Relaxed crystal structures

OF2 (Aea2), relaxed in r2SCAN0:
{"group": "Aea2", "cell": {"a": 5.618, "b": 6.255, "c": 5.39}, "sites": [["O", "4a", 0, 0, 0], ["F", "8b", 0.1019, 0.1458, 0.1579]]}

(NO)(PF6) (P21), relaxed in r2SCAN+rVV10:
{"group": "P2_1", "cell": {"a": 4.746, "b": 7.146, "c": 6.14, "beta": 97.78}, "sites": [["P", "2a", 0.017, 0, 0.2524], ["N", "2a", 0.4835, 0.4458, 0.1548], ["O", "2a", 0.5068, 0.5352, 0.2956], ["F", "2a", -0.0586, 0.019, 0.4983], ["F", "2a", 0.0881, -0.0152, -0.0002], ["F", "2a", -0.171, -0.1861, 0.2139], ["F", "2a", 0.2031, 0.1894, 0.2863], ["F", "2a", -0.2631, 0.125, 0.159], ["F", "2a", 0.2947, -0.1225, 0.3373]]}

SbNOF6 (P21), relaxed in r2SCAN+rVV10:
{"group": "P2_1", "cell": {"a": 4.901, "b": 7.556, "c": 6.613, "beta": 97.73}, "sites": [["Sb", "2a", 0.0173, 0, 0.2506], ["N", "2a", 0.4729, 0.4491, 0.1636], ["O", "2a", 0.5129, 0.5342, 0.2935], ["F", "2a", -0.0926, 0.0307, 0.5106], ["F", "2a", 0.1235, -0.0262, -0.0145], ["F", "2a", -0.1883, -0.2096, 0.2029], ["F", "2a", 0.2194, 0.2137, 0.2909], ["F", "2a", -0.2948, 0.1292, 0.1232], ["F", "2a", 0.3294, -0.1288, 0.3678]]}

(NO)(PF6) (I213), relaxed in r2SCAN+rVV10:
{"group": "I2_13", "cell": {"a": 9.403}, "sites": [["P", "8a", 0.0016, 0.0016, 0.0016], ["N", "8a", 0.2162, 0.2162, 0.2162], ["O", "8a", 0.2817, 0.2817, 0.2817], ["F", "24c", 0.0999, 0.1327, -0.0531], ["F", "24c", -0.0949, -0.1282, 0.0574]]}

(NO)(AsF6) (I213), relaxed in r2SCAN+rVV10:
{"group": "I2_13", "cell": {"a": 9.62}, "sites": [["As", "8a", 0.0015, 0.0015, 0.0015], ["N", "8a", 0.2163, 0.2163, 0.2163], ["O", "8a", 0.2803, 0.2803, 0.2803], ["F", "24c", 0.105, 0.1393, -0.0556], ["F", "24c", -0.0998, -0.1355, 0.0596]]}

(NO)(PF6) (Pc), relaxed in r2SCAN+rVV10:
{"group": "Pc", "cell": {"a": 4.75, "b": 7.156, "c": 6.132, "beta": 97.54}, "sites": [["P", "2a", 0, 0.2531, 0], ["N", "2a", 0.4929, 0.6959, -0.0949], ["O", "2a", 0.5169, 0.7839, 0.0472], ["F", "2a", -0.0706, 0.2709, 0.253], ["F", "2a", 0.0745, 0.2354, -0.2468], ["F", "2a", -0.1872, 0.0669, -0.0328], ["F", "2a", 0.1879, 0.441, 0.0368], ["F", "2a", -0.2776, 0.3778, -0.0843], ["F", "2a", 0.2789, 0.1297, 0.0922]]}

(NO)(PF6) (P213), relaxed in r2SCAN+rVV10:
{"group": "P2_13", "cell": {"a": 7.575}, "sites": [["P", "4a", -0.0059, -0.0059, -0.0059], ["N", "4a", 0.4681, 0.4681, 0.4681], ["O", "4a", 0.5493, 0.5493, 0.5493], ["F", "12b", 0.1683, -0.0716, 0.0969], ["F", "12b", -0.1835, 0.0578, -0.107]]}
